Relaxed structures from a DFT study of these cases:
- cleavage on the (0001) plane of WSe2 (P63/mmc); 2H polytype
- the (0001) surface of WSe2 (P63/mmc); 2H polytype, cut between atomic planes 3.25 Å apart, with Se outermost on both sides

They can include metastable forms, forms that only their symmetry keeps from distorting, and reference structures, such as a clean host or a free molecule. Many lattices were held, and may come from another functional. Learned potentials proposed many of the starting structures, and made any amorphous part.

The crystal (WSe2), relaxed in r2SCAN+rVV10 with the lattice free:
{"group": "P6_3/mmc", "cell": {"a": 3.301, "c": 13.171}, "sites": [["Se", "4f", "1/3", "2/3", 0.6235], ["W", "2c", "1/3", "2/3", 0.25]]}

A slab (8 Se and 4 W atoms), relaxed in r2SCAN+rVV10 with the first 4 atoms held:
12
Lattice="3.3013 0 0 1.6506 2.859 0 0 0 35.6" pbc="T T F"
W 1.651 0.953 14.501
Se 3.302 1.906 16.167
Se 1.651 0.953 19.42
W 3.302 1.906 21.086
Se 0 0 6.134
W 1.651 0.953 7.799
Se 0 0 9.465
Se 3.302 1.906 12.836
Se 1.651 0.953 22.751
Se 0 0 26.122
W 3.302 1.906 27.788
Se 0 0 29.453

A slab (8 Se and 4 W atoms), relaxed in r2SCAN+rVV10 with the first 4 atoms held:
12
Lattice="3.3013 0 0 1.6506 2.859 0 0 0 35.6" pbc="T T F"
W 1.651 0.953 14.501
Se 3.301 1.906 16.167
Se 1.651 0.953 19.421
W 3.301 1.906 21.087
Se 1.642 0.957 6.242
W 3.293 1.91 7.907
Se 1.642 0.956 9.573
Se 3.301 1.906 12.835
Se 1.651 0.953 22.753
Se 3.321 1.922 26.017
W 1.671 0.97 27.683
Se 3.322 1.923 29.348

The crystal (WSe2), relaxed in rev-vdW-DF2 with the lattice free:
{"group": "P6_3/mmc", "cell": {"a": 3.302, "c": 13.099}, "sites": [["Se", "4f", "1/3", "2/3", 0.6213], ["W", "2c", "1/3", "2/3", 0.25]]}

The crystal (WSe2), relaxed in optB88-vdW with the lattice free:
{"group": "P6_3/mmc", "cell": {"a": 3.33, "c": 13.236}, "sites": [["Se", "4f", "1/3", "2/3", 0.6227], ["W", "2c", "1/3", "2/3", 0.25]]}

A slab (16 Se and 8 W atoms), relaxed in r2SCAN+rVV10 with the first 8 atoms held:
24
Lattice="3.3013 0 0 0 5.718 0 0 0 35.6" pbc="T T F"
W 1.651 0.953 14.501
W 0 3.812 14.501
Se 0 1.906 16.167
Se 1.651 4.765 16.167
Se 1.651 0.953 19.421
Se 0 3.812 19.421
W 0 1.906 21.087
W 1.651 4.765 21.087
Se 1.651 0.953 6.247
Se 0 3.812 6.247
W 0 1.906 7.912
W 1.651 4.765 7.912
Se 1.651 0.953 9.578
Se 0 3.812 9.578
Se 0 1.906 12.835
Se 1.651 4.765 12.835
Se 1.651 0.953 22.753
Se 0 3.812 22.753
Se 0 1.906 26.01
Se 1.651 4.765 26.01
W 1.651 0.953 27.676
W 0 3.812 27.676
Se 0 1.906 29.341
Se 1.651 4.765 29.341

A slab (16 Se and 8 W atoms), relaxed in r2SCAN+rVV10 with the first 8 atoms held:
24
Lattice="3.3013 0 0 0 5.718 0 0 0 35.6" pbc="T T F"
W 1.651 0.953 14.501
W 0 3.812 14.501
Se 0 1.906 16.167
Se 1.651 4.765 16.167
Se 1.651 0.953 19.42
Se 0 3.812 19.42
W 0 1.906 21.086
W 1.651 4.765 21.086
Se 0 0.009 6.14
Se 1.651 2.868 6.14
W 1.651 0.962 7.806
W 0 3.821 7.806
Se 0 0.008 9.471
Se 1.651 2.867 9.471
Se 0 1.906 12.836
Se 1.651 4.765 12.836
Se 1.651 0.953 22.751
Se 0 3.812 22.751
Se 1.651 2.85 26.116
Se 0 5.709 26.116
W 0 1.897 27.782
W 1.651 4.756 27.782
Se 1.651 2.85 29.447
Se 0 5.709 29.447
